Relaxed structures from a DFT study of Si on Hf's site next to interstitial H in HfO2 (Pca21)

They can include metastable forms, forms that only their symmetry keeps from distorting, and reference structures, such as a clean host or a free molecule. Many lattices were held, and may come from another functional. Learned potentials proposed many of the starting structures, and made any amorphous part.

A supercell with the defect (1 H, 31 Hf, 64 O and 1 Si atoms, charge +1), relaxed in r2SCAN:
97
Lattice="10.4922 0 0 0 5.0301 10.1176 5.2461 -10.0602 0" pbc="T T T"
Hf 10.686 -8.877 0.013
Hf 5.462 -3.907 0.05
Hf 10.706 -3.831 0.003
Hf 2.811 -1.147 0.013
Hf 13.358 -6.204 0.098
O 6.915 -5.051 1.092
O 12.007 -5.141 1.291
O 9.41 -4.85 1.278
O 6.673 -0.176 1.271
O 1.413 0.026 1.277
O 4.06 0.197 1.299
O 9.3 0.278 1.277
O 4.289 -5.042 1.415
H 6.501 -6.698 1.72
O 11.215 -7.86 1.811
O 8.52 -7.203 1.781
O 5.973 -2.828 1.793
O 11.229 -2.77 1.792
O 3.332 -2.178 1.789
O 8.578 -2.152 1.796
O 5.81 -7.355 1.945
O 13.829 -7.112 2.037
Hf 7.697 -3.858 2.517
Hf 5.095 -1.188 2.52
Hf 10.299 -1.135 2.532
Hf 10.311 -6.206 2.551
Hf 12.919 -3.798 2.581
Hf 2.535 1.174 2.614
Hf 7.691 1.174 2.556
Si 4.7 -6.188 2.809
O 6.142 -5.263 3.544
O 11.611 -5.205 3.827
O 3.721 -4.977 3.767
O 8.973 -4.903 3.812
O 1.201 -0.186 3.798
O 6.456 -0.217 3.795
O 3.835 0.158 3.824
O 9.067 0.183 3.803
O 9.75 -7.261 4.311
O 15.018 -7.174 4.282
O 4.486 -2.231 4.298
O 9.756 -2.194 4.308
O 7.13 -2.929 4.362
O 12.381 -2.877 4.374
O 1.906 2.141 4.368
O 7.139 2.135 4.374
Hf 5.372 -3.913 5.001
Hf 8.033 -6.266 5.1
Hf 13.187 -6.233 5.117
Hf 10.605 -3.86 5.1
Hf 2.777 -1.193 5.092
Hf 8.021 -1.208 5.062
Hf 5.408 1.141 5.081
Hf 10.638 1.183 5.067
O 6.623 -5.237 6.246
O 9.255 -4.86 6.35
O 14.484 -4.842 6.304
O 6.638 -0.215 6.308
O 11.887 -0.189 6.328
O 9.261 0.176 6.307
O 11.868 -5.219 6.357
O 4.021 0.178 6.363
O 5.952 2.176 6.848
O 5.931 -2.889 6.866
O 11.195 -2.858 6.883
O 3.315 -2.164 6.879
O 8.578 -2.173 6.877
O 0.707 2.159 6.871
O 3.335 2.845 6.882
O 8.587 2.842 6.852
Hf 10.32 -6.219 7.641
Hf 15.559 -6.212 7.567
Hf 7.684 -3.86 7.569
Hf 12.94 -3.845 7.607
Hf 5.085 -1.199 7.6
Hf 10.351 -1.146 7.585
Hf 2.461 1.15 7.627
Hf 7.683 1.157 7.575
O 6.466 -5.223 8.822
O 14.352 -4.833 8.845
O 6.481 -0.199 8.805
O 9.129 0.237 8.829
O 11.717 -5.196 8.865
O 9.081 -4.82 8.872
O 11.741 -0.194 8.875
O 3.853 0.21 8.948
O 7.155 2.205 9.34
O 7.152 -2.844 9.403
O 4.544 -2.177 9.395
O 9.845 -2.157 9.383
O 1.935 2.205 9.388
O 4.549 2.876 9.439
O 9.802 2.887 9.403
O 12.47 -2.86 9.467
Hf 5.401 -3.869 10.039
Hf 8.118 -1.149 10.037
Hf 8.035 3.848 10.112

A supercell with the defect (1 H, 31 Hf, 64 O and 1 Si atoms, charge +1), relaxed in HSE06:
97
Lattice="10.4922 0 0 0 5.0301 10.1176 5.2461 -10.0602 0" pbc="T T T"
Hf 10.688 -8.871 0.02
Hf 10.705 -3.829 0.009
Hf 2.815 -1.153 0.018
Hf 8.035 -1.187 0.001
Hf 13.362 -6.206 0.107
Hf 5.465 -3.908 0.055
O 6.929 -5.035 1.085
O 12.022 -5.123 1.287
O 9.424 -4.866 1.277
O 6.686 -0.164 1.274
O 1.427 0.041 1.273
O 4.074 0.185 1.303
O 9.313 0.266 1.278
O 4.295 -5.048 1.41
H 6.509 -6.689 1.75
O 11.217 -7.849 1.802
O 8.517 -7.215 1.774
O 5.98 -2.817 1.778
O 11.233 -2.756 1.78
O 3.337 -2.186 1.783
O 8.584 -2.164 1.785
O 5.805 -7.331 1.949
O 13.829 -7.117 2.023
Hf 7.69 -3.855 2.524
Hf 5.096 -1.195 2.528
Hf 10.294 -1.138 2.541
Hf 10.303 -6.212 2.562
Hf 12.909 -3.788 2.588
Hf 2.541 1.168 2.624
Hf 7.691 1.18 2.562
Si 4.693 -6.18 2.804
O 6.11 -5.238 3.533
O 11.589 -5.191 3.828
O 3.695 -4.988 3.76
O 8.948 -4.922 3.815
O 1.19 -0.174 3.797
O 6.445 -0.207 3.798
O 3.827 0.146 3.83
O 9.055 0.174 3.804
O 9.743 -7.276 4.303
O 15.01 -7.176 4.271
O 7.118 -2.915 4.349
O 4.475 -2.244 4.287
O 9.745 -2.206 4.297
O 12.367 -2.862 4.366
O 1.903 2.149 4.359
O 7.129 2.146 4.361
Hf 5.373 -3.911 5.004
Hf 8.045 -6.282 5.121
Hf 13.188 -6.237 5.122
Hf 10.606 -3.854 5.112
Hf 2.778 -1.198 5.102
Hf 8.021 -1.21 5.067
Hf 5.413 1.141 5.09
Hf 10.64 1.193 5.067
O 6.64 -5.227 6.242
O 14.497 -4.854 6.304
O 6.653 -0.203 6.311
O 11.898 -0.18 6.33
O 9.276 0.168 6.307
O 11.884 -5.207 6.36
O 9.272 -4.874 6.356
O 4.034 0.166 6.368
O 5.964 2.187 6.837
O 8.599 2.83 6.837
O 5.943 -2.88 6.855
O 11.206 -2.847 6.875
O 3.326 -2.176 6.869
O 8.589 -2.186 6.859
O 0.721 2.172 6.854
O 3.352 2.831 6.881
Hf 15.56 -6.218 7.57
Hf 7.687 -3.857 7.574
Hf 12.941 -3.841 7.616
Hf 5.089 -1.205 7.607
Hf 10.351 -1.147 7.588
Hf 2.462 1.149 7.636
Hf 7.686 1.161 7.582
Hf 10.327 -6.224 7.653
O 6.454 -5.213 8.819
O 14.345 -4.843 8.848
O 6.473 -0.19 8.804
O 9.118 0.224 8.83
O 11.71 -5.185 8.869
O 9.071 -4.832 8.875
O 11.727 -0.179 8.871
O 3.845 0.2 8.952
O 7.148 2.216 9.327
O 7.143 -2.836 9.388
O 4.538 -2.19 9.385
O 9.835 -2.169 9.369
O 1.927 2.214 9.377
O 4.544 2.867 9.432
O 9.793 2.876 9.388
O 12.462 -2.849 9.458
Hf 5.401 -3.873 10.038
Hf 8.118 -1.155 10.043

A supercell with the defect (1 H, 31 Hf, 64 O and 1 Si atoms, charge +1), relaxed in PBEsol:
97
Lattice="10.4922 0 0 0 5.0301 10.1176 5.2461 -10.0602 0" pbc="T T T"
Hf 10.687 -8.881 0.012
Hf 5.461 -3.908 0.046
Hf 10.706 -3.832 0
Hf 2.811 -1.145 0.014
Hf 13.354 -6.203 0.093
O 6.898 -5.079 1.106
O 11.992 -5.15 1.297
O 9.398 -4.842 1.28
O 6.669 -0.182 1.276
O 1.409 0.026 1.285
O 4.058 0.198 1.302
O 9.298 0.277 1.282
O 4.274 -5.031 1.419
H 6.475 -6.641 1.666
O 11.217 -7.865 1.81
O 8.533 -7.2 1.775
O 5.975 -2.836 1.792
O 11.231 -2.775 1.791
O 3.334 -2.178 1.789
O 8.578 -2.151 1.799
O 5.823 -7.354 1.936
O 13.825 -7.113 2.033
Hf 10.314 -6.204 2.545
Hf 7.697 -3.863 2.515
Hf 5.094 -1.188 2.518
Hf 10.3 -1.136 2.531
Hf 12.922 -3.805 2.576
Hf 2.531 1.186 2.612
Hf 7.69 1.17 2.555
Si 4.701 -6.195 2.812
O 6.158 -5.265 3.56
O 11.62 -5.211 3.832
O 3.729 -4.971 3.779
O 8.985 -4.896 3.816
O 1.203 -0.189 3.805
O 6.457 -0.218 3.8
O 3.835 0.162 3.824
O 9.069 0.182 3.809
O 9.749 -7.256 4.307
O 15.017 -7.18 4.288
O 4.49 -2.225 4.298
O 9.76 -2.191 4.31
O 7.134 -2.933 4.363
O 12.384 -2.881 4.369
O 1.906 2.14 4.37
O 7.141 2.131 4.375
Hf 5.374 -3.911 5.003
Hf 8.032 -6.259 5.094
Hf 13.187 -6.234 5.119
Hf 10.609 -3.862 5.096
Hf 2.778 -1.192 5.086
Hf 8.023 -1.209 5.06
Hf 5.407 1.142 5.078
Hf 10.64 1.177 5.068
O 6.622 -5.238 6.257
O 14.484 -4.84 6.313
O 6.636 -0.216 6.313
O 11.887 -0.19 6.334
O 9.259 0.177 6.313
O 11.866 -5.22 6.363
O 9.254 -4.857 6.353
O 4.02 0.181 6.365
O 5.951 2.175 6.848
O 5.933 -2.889 6.864
O 11.197 -2.86 6.88
O 3.316 -2.163 6.876
O 8.579 -2.17 6.879
O 0.707 2.155 6.874
O 3.335 2.848 6.877
O 8.586 2.845 6.858
Hf 10.317 -6.217 7.638
Hf 15.56 -6.21 7.568
Hf 7.683 -3.86 7.569
Hf 12.94 -3.846 7.606
Hf 5.083 -1.197 7.598
Hf 10.352 -1.147 7.582
Hf 2.461 1.152 7.623
Hf 7.68 1.155 7.573
O 6.468 -5.224 8.831
O 6.485 -0.2 8.81
O 9.134 0.24 8.831
O 11.721 -5.201 8.87
O 9.083 -4.819 8.876
O 14.355 -4.831 8.851
O 11.745 -0.197 8.88
O 3.855 0.212 8.949
O 7.158 2.196 9.347
O 7.153 -2.846 9.402
O 4.544 -2.173 9.395
O 9.85 -2.157 9.381
O 1.937 2.201 9.389
O 4.549 2.876 9.438
O 9.803 2.89 9.404
O 12.471 -2.864 9.466
Hf 5.401 -3.867 10.042
Hf 8.124 -1.15 10.032
Hf 8.038 3.847 10.112

A supercell with the defect (1 H, 31 Hf, 64 O and 1 Si atoms, charge +1), relaxed in RPBE:
97
Lattice="10.4922 0 0 0 5.0301 10.1176 5.2461 -10.0602 0" pbc="T T T"
Hf 10.687 -8.883 0.003
Hf 5.459 -3.906 0.042
Hf 2.809 -1.142 0.008
Hf 13.355 -6.203 0.086
O 6.879 -5.094 1.107
O 11.978 -5.169 1.29
O 9.382 -4.826 1.272
O 6.656 -0.195 1.267
O 1.392 0.007 1.282
O 4.042 0.214 1.29
O 9.286 0.294 1.274
O 4.263 -5.019 1.424
H 6.46 -6.675 1.661
O 11.207 -7.881 1.829
O 8.525 -7.185 1.794
O 5.96 -2.85 1.815
O 11.222 -2.796 1.81
O 3.321 -2.164 1.805
O 8.564 -2.135 1.818
O 5.816 -7.375 1.94
O 13.821 -7.098 2.058
Hf 10.317 -6.2 2.533
Hf 7.699 -3.866 2.505
Hf 5.094 -1.182 2.511
Hf 10.305 -1.136 2.52
Hf 7.692 1.168 2.549
Hf 12.933 -3.818 2.564
Hf 2.526 1.186 2.598
Si 4.708 -6.196 2.821
O 6.186 -5.294 3.565
O 11.642 -5.227 3.821
O 3.756 -4.957 3.779
O 9.006 -4.878 3.803
O 1.218 -0.204 3.796
O 6.472 -0.231 3.791
O 3.847 0.178 3.811
O 9.087 0.195 3.8
O 9.764 -7.232 4.328
O 15.031 -7.168 4.303
O 4.511 -2.204 4.32
O 9.779 -2.174 4.33
O 7.154 -2.954 4.385
O 12.407 -2.902 4.384
O 1.916 2.125 4.382
O 7.159 2.112 4.399
Hf 5.375 -3.911 5.001
Hf 8.017 -6.244 5.069
Hf 13.189 -6.231 5.111
Hf 10.611 -3.868 5.082
Hf 2.777 -1.19 5.076
Hf 8.023 -1.208 5.054
Hf 5.404 1.145 5.07
Hf 10.639 1.17 5.064
O 6.604 -5.253 6.252
O 9.234 -4.84 6.337
O 14.468 -4.825 6.305
O 6.619 -0.232 6.304
O 11.874 -0.202 6.323
O 9.243 0.189 6.305
O 11.848 -5.235 6.351
O 4.005 0.196 6.354
O 5.914 -2.906 6.885
O 11.179 -2.877 6.896
O 3.298 -2.145 6.895
O 8.56 -2.149 6.905
O 0.686 2.137 6.895
O 5.931 2.157 6.87
O 3.31 2.87 6.886
O 8.569 2.864 6.879
Hf 10.308 -6.214 7.625
Hf 15.559 -6.208 7.564
Hf 7.683 -3.86 7.564
Hf 12.938 -3.849 7.596
Hf 5.08 -1.191 7.589
Hf 10.351 -1.147 7.579
Hf 2.461 1.154 7.614
Hf 7.678 1.153 7.565
O 6.481 -5.237 8.827
O 14.365 -4.82 8.841
O 6.496 -0.213 8.804
O 9.146 0.256 8.824
O 11.73 -5.214 8.858
O 9.095 -4.804 8.865
O 11.762 -0.215 8.873
O 3.866 0.225 8.941
O 7.169 -2.861 9.427
O 4.559 -2.156 9.41
O 9.866 -2.139 9.404
O 1.951 2.186 9.407
O 7.17 2.182 9.366
O 9.819 2.907 9.429
O 12.486 -2.88 9.486
O 4.56 2.891 9.453
Hf 5.4 -3.865 10.037
Hf 8.12 -1.144 10.027
Hf 10.707 1.195 10.11
Hf 8.037 3.851 10.105
